Relaxed structures: P4/mmm BaNb4O6(001) on R-3m Bi(01-12)

5 cells of BaNb4O6(001) on 4 of Bi(01-12), with [2-10] along [2-1-10]; the film is strained by +2.5% and −3.2% in the plane and +0.5% along its normal. The learned potential PET-MAD placed the film on the substrate, for up to three pairs of terminations. DFT then relaxed up to 6 Å on each side of the interface, with the rest of the substrate held and the rest of the film rigid, and the same atoms of each slab alone.

The strained slab of P4/mmm BaNb4O6(001) alone (10 Ba, 40 Nb and 60 O atoms), relaxed in r2SCAN+rVV10:
110
Lattice="9.0474 0 0 0 9.5832 0 0 0 28" pbc="T T F"
O 0.037 0.473 6.81
O 6.37 1.431 6.827
O 3.657 2.39 6.81
O 0.942 3.348 6.827
O 7.275 4.307 6.81
O 4.561 5.265 6.827
O 1.847 6.223 6.81
O 8.18 7.181 6.827
O 5.466 8.14 6.81
O 2.752 9.098 6.827
Nb 1.847 1.432 6.918
Nb 5.466 3.349 6.919
Nb 0.037 5.265 6.918
Nb 3.656 7.181 6.919
Nb 7.275 9.098 6.918
Nb 0.038 0.473 8.874
O 4.561 0.473 8.941
Nb 6.371 1.431 8.872
Nb 3.656 2.39 8.874
O 8.18 2.39 8.941
Nb 0.943 3.348 8.872
O 2.752 4.306 8.941
Nb 7.276 4.307 8.874
Nb 4.561 5.265 8.872
Nb 1.847 6.223 8.874
O 6.371 6.223 8.941
Nb 8.18 7.181 8.872
O 0.942 8.14 8.941
Nb 5.466 8.14 8.874
Nb 2.752 9.098 8.872
Nb 1.847 1.431 10.935
Nb 5.466 3.348 10.935
Nb 0.037 5.265 10.935
Nb 3.656 7.181 10.935
Nb 7.275 9.098 10.935
O 0.037 0.473 11.008
O 6.371 1.432 11.017
O 3.656 2.39 11.008
O 0.942 3.348 11.017
O 7.275 4.306 11.008
O 4.561 5.265 11.017
O 1.847 6.223 11.008
O 8.18 7.182 11.017
O 5.466 8.14 11.008
O 2.752 9.098 11.017
Ba 4.562 0.474 13.006
O 1.846 1.43 13.007
Ba 8.181 2.391 13.006
O 5.465 3.347 13.007
Ba 2.752 4.308 13.006
O 0.036 5.263 13.007
Ba 6.371 6.224 13.006
O 3.655 7.18 13.007
Ba 0.943 8.141 13.006
O 7.274 9.097 13.007
O 0.037 0.474 15.005
O 6.371 1.433 15.013
O 3.656 2.391 15.005
O 0.943 3.349 15.013
O 7.275 4.308 15.005
O 4.562 5.266 15.013
O 1.847 6.224 15.005
O 8.181 7.183 15.013
O 5.466 8.141 15.005
O 2.752 9.099 15.013
Nb 1.846 1.432 15.094
Nb 5.465 3.349 15.094
Nb 0.037 5.265 15.094
Nb 3.656 7.182 15.094
Nb 7.275 9.099 15.094
Nb 0.037 0.477 17.118
O 4.559 0.472 17.145
Nb 6.369 1.434 17.117
Nb 3.656 2.393 17.118
O 8.178 2.389 17.145
Nb 0.941 3.351 17.117
O 2.749 4.306 17.145
Nb 7.275 4.31 17.118
Nb 4.56 5.268 17.117
Nb 1.847 6.227 17.118
O 6.368 6.222 17.145
Nb 8.179 7.184 17.117
O 0.94 8.139 17.145
Nb 5.466 8.143 17.118
Nb 2.75 9.101 17.117
Nb 1.846 1.434 19.163
O 6.37 1.433 19.249
O 0.941 3.35 19.249
Nb 5.465 3.35 19.163
Nb 0.036 5.267 19.163
O 4.56 5.267 19.249
Nb 3.655 7.184 19.163
O 8.179 7.183 19.249
O 2.751 9.1 19.249
Nb 7.274 9.1 19.163
O 0.034 0.478 19.255
O 3.653 2.394 19.255
O 7.272 4.311 19.255
O 1.844 6.228 19.255
O 5.463 8.144 19.255
Ba 4.563 0.479 21.108
Ba 8.182 2.396 21.108
Ba 2.753 4.312 21.108
Ba 6.372 6.229 21.108
Ba 0.944 8.146 21.108
O 1.839 1.427 21.211
O 5.458 3.344 21.211
O 0.03 5.261 21.211
O 3.649 7.177 21.211
O 7.268 9.094 21.211

The interface (10 Ba, 32 Bi, 40 Nb and 60 O atoms), relaxed in r2SCAN+rVV10:
142
Lattice="9.0474 0 0 0 9.5832 0 0 0 40.96" pbc="T T F"
Bi 2.253 0.256 6.841
Bi 6.777 0.256 6.841
Bi 4.514 3.027 6.778
Bi 9.038 3.027 6.778
Bi 2.253 5.047 6.841
Bi 6.777 5.047 6.841
Bi 4.514 7.819 6.778
Bi 9.038 7.819 6.778
Bi 2.254 0.551 9.891
Bi 6.778 0.551 9.891
Bi 4.516 2.61 9.854
Bi 9.04 2.61 9.854
Bi 2.254 5.342 9.891
Bi 6.778 5.342 9.891
Bi 4.516 7.401 9.854
Bi 9.04 7.401 9.854
Bi 4.503 2.948 13.161
Bi 8.968 2.92 13.227
Bi 2.198 4.976 13.193
Bi 4.456 7.728 13.223
Bi 2.22 0.243 13.288
Bi 6.73 0.192 13.33
Bi 6.753 5.034 13.265
Bi 9.023 7.742 13.277
Bi 4.534 2.655 16.237
Bi 9.008 2.574 16.337
Bi 2.179 5.252 16.254
Bi 4.372 7.364 16.297
Bi 9.017 7.379 16.347
Bi 6.733 0.534 16.402
Bi 2.278 0.594 16.38
Bi 6.698 5.404 16.355
Ba 0.378 0.173 19.702
Ba 7.621 3.985 19.717
Ba 5.824 7.83 19.721
O 6.725 1.141 19.816
Ba 3.983 2.086 19.778
O 1.286 3.041 19.82
O 4.909 4.966 19.822
Ba 2.206 5.95 19.781
O 8.522 6.896 19.816
O 3.093 8.783 19.819
O 4.907 0.174 21.748
O 2.188 1.129 21.74
O 5.815 3.048 21.741
O 0.38 4.965 21.738
O 6.717 5.925 21.75
O 4.007 6.883 21.743
O 7.621 8.799 21.74
Nb 6.721 1.129 21.785
O 8.526 2.088 21.752
Nb 1.282 3.049 21.783
O 3.097 4.007 21.751
Nb 4.913 4.963 21.783
Nb 8.523 6.884 21.784
O 1.287 7.84 21.752
Nb 3.098 8.799 21.785
O 4.003 2.089 23.848
O 2.193 5.922 23.847
O 0.384 0.172 23.852
Nb 4.911 0.174 23.872
Nb 2.193 1.131 23.869
Nb 8.525 2.088 23.873
Nb 5.814 3.047 23.869
Nb 3.101 4.007 23.872
O 7.622 4.006 23.852
Nb 0.383 4.966 23.869
Nb 6.719 5.923 23.873
Nb 4.004 6.882 23.87
Nb 1.291 7.84 23.872
O 5.813 7.84 23.851
Nb 7.622 8.799 23.869
Nb 6.718 1.13 25.895
Nb 1.29 3.047 25.895
Nb 4.908 4.963 25.895
Nb 8.527 6.88 25.895
Nb 3.099 8.797 25.895
O 4.907 0.175 25.984
O 2.196 1.131 25.974
O 8.526 2.091 25.984
O 5.815 3.048 25.974
O 3.097 4.008 25.984
O 0.386 4.964 25.974
O 6.716 5.925 25.984
O 4.005 6.881 25.974
O 1.288 7.841 25.984
O 7.624 8.797 25.974
Ba 0.386 0.173 27.982
O 6.717 1.128 27.982
Ba 4.005 2.089 27.982
O 1.289 3.045 27.982
Ba 7.624 4.006 27.982
O 4.908 4.962 27.982
Ba 2.195 5.923 27.982
O 8.527 6.878 27.982
Ba 5.814 7.839 27.982
O 3.098 8.795 27.982
O 4.91 0.17 29.971
O 2.196 1.131 29.971
Nb 6.719 1.13 30.038
O 8.529 2.087 29.971
Nb 1.29 3.047 30.038
O 5.815 3.047 29.971
O 3.101 4.003 29.971
O 0.386 4.964 29.971
Nb 4.909 4.963 30.038
O 6.72 5.92 29.971
O 4.005 6.881 29.971
Nb 8.528 6.88 30.038
O 1.291 7.837 29.971
Nb 3.1 8.797 30.038
O 7.624 8.797 29.971
O 0.385 0.17 32.019
O 4.004 2.087 32.019
O 7.623 4.003 32.019
O 2.194 5.92 32.019
O 5.813 7.836 32.019
Nb 4.911 0.174 32.125
Nb 2.199 1.122 32.133
Nb 8.53 2.091 32.125
Nb 5.818 3.039 32.133
Nb 3.102 4.007 32.125
Nb 0.389 4.956 32.133
Nb 6.721 5.924 32.125
Nb 4.008 6.872 32.133
Nb 1.292 7.841 32.125
Nb 7.627 8.789 32.133
Nb 6.721 1.136 34.072
Nb 1.292 3.053 34.072
Nb 4.911 4.97 34.072
Nb 8.53 6.886 34.072
Nb 3.102 8.803 34.072
O 4.908 0.176 34.2
O 2.198 1.133 34.176
O 8.527 2.092 34.2
O 5.817 3.05 34.176
O 3.099 4.009 34.2
O 0.389 4.967 34.176
O 6.718 5.926 34.2
O 4.008 6.883 34.176
O 1.289 7.842 34.2
O 7.626 8.8 34.176

The strained slab of P4/mmm BaNb4O6(001) alone (10 Ba, 40 Nb and 60 O atoms), relaxed in r2SCAN+rVV10:
110
Lattice="9.0474 0 0 0 9.5832 0 0 0 28" pbc="T T F"
O 6.717 1.131 6.785
O 1.288 3.047 6.785
O 4.907 4.964 6.785
O 8.526 6.88 6.785
O 3.098 8.797 6.785
Ba 0.387 0.174 6.916
Ba 4.006 2.091 6.916
Ba 7.625 4.008 6.916
Ba 2.196 5.924 6.916
Ba 5.815 7.841 6.916
O 4.91 0.172 8.756
O 2.195 1.131 8.753
Nb 6.719 1.131 8.829
O 8.529 2.089 8.756
Nb 1.29 3.048 8.829
O 5.814 3.048 8.753
O 3.1 4.005 8.756
O 0.386 4.964 8.753
Nb 4.909 4.964 8.829
O 6.719 5.922 8.756
O 4.004 6.881 8.753
Nb 8.528 6.881 8.829
O 1.291 7.839 8.756
Nb 3.1 8.798 8.829
O 7.623 8.798 8.753
O 0.386 0.173 10.881
Nb 4.908 0.173 10.885
Nb 2.195 1.13 10.886
O 4.005 2.09 10.881
Nb 8.527 2.09 10.885
Nb 5.813 3.047 10.886
Nb 3.099 4.006 10.885
O 7.624 4.007 10.881
Nb 0.385 4.964 10.886
O 2.195 5.923 10.881
Nb 6.718 5.923 10.885
Nb 4.004 6.88 10.886
Nb 1.289 7.84 10.885
O 5.814 7.84 10.881
Nb 7.623 8.797 10.886
Nb 6.719 1.13 12.906
Nb 1.29 3.047 12.906
Nb 4.909 4.963 12.906
Nb 8.528 6.88 12.906
Nb 3.1 8.797 12.906
O 4.908 0.175 12.996
O 2.196 1.131 12.986
O 8.527 2.091 12.996
O 5.815 3.048 12.986
O 3.098 4.008 12.996
O 0.387 4.964 12.986
O 6.717 5.925 12.996
O 4.006 6.881 12.986
O 1.289 7.841 12.996
O 7.625 8.798 12.986
Ba 0.387 0.173 14.993
O 6.718 1.129 14.994
Ba 4.006 2.09 14.993
O 1.29 3.045 14.994
Ba 7.625 4.006 14.993
O 4.909 4.962 14.994
Ba 2.196 5.923 14.993
O 8.527 6.878 14.994
Ba 5.815 7.839 14.993
O 3.099 8.795 14.994
O 4.911 0.17 16.982
O 2.197 1.131 16.982
Nb 6.72 1.13 17.049
O 8.53 2.087 16.982
Nb 1.291 3.047 17.049
O 5.816 3.047 16.982
O 3.101 4.003 16.982
O 0.387 4.964 16.982
Nb 4.91 4.963 17.049
O 6.72 5.92 16.982
O 4.006 6.881 16.982
Nb 8.529 6.88 17.049
O 1.292 7.837 16.982
Nb 3.101 8.797 17.049
O 7.625 8.797 16.982
O 0.386 0.17 19.031
O 4.005 2.087 19.031
O 7.624 4.003 19.031
O 2.195 5.92 19.031
O 5.814 7.837 19.031
Nb 4.912 0.174 19.136
Nb 2.2 1.123 19.145
Nb 8.531 2.091 19.136
Nb 5.819 3.039 19.145
Nb 3.103 4.007 19.136
Nb 0.39 4.956 19.145
Nb 6.721 5.924 19.136
Nb 4.009 6.872 19.145
Nb 1.293 7.841 19.136
Nb 7.628 8.789 19.145
Nb 6.722 1.136 21.083
Nb 1.293 3.053 21.083
Nb 4.912 4.97 21.083
Nb 8.531 6.886 21.083
Nb 3.103 8.803 21.083
O 4.909 0.176 21.212
O 2.199 1.133 21.188
O 8.528 2.092 21.212
O 5.818 3.05 21.188
O 3.099 4.009 21.212
O 0.389 4.967 21.188
O 6.718 5.926 21.212
O 4.008 6.883 21.188
O 1.29 7.842 21.212
O 7.627 8.8 21.188
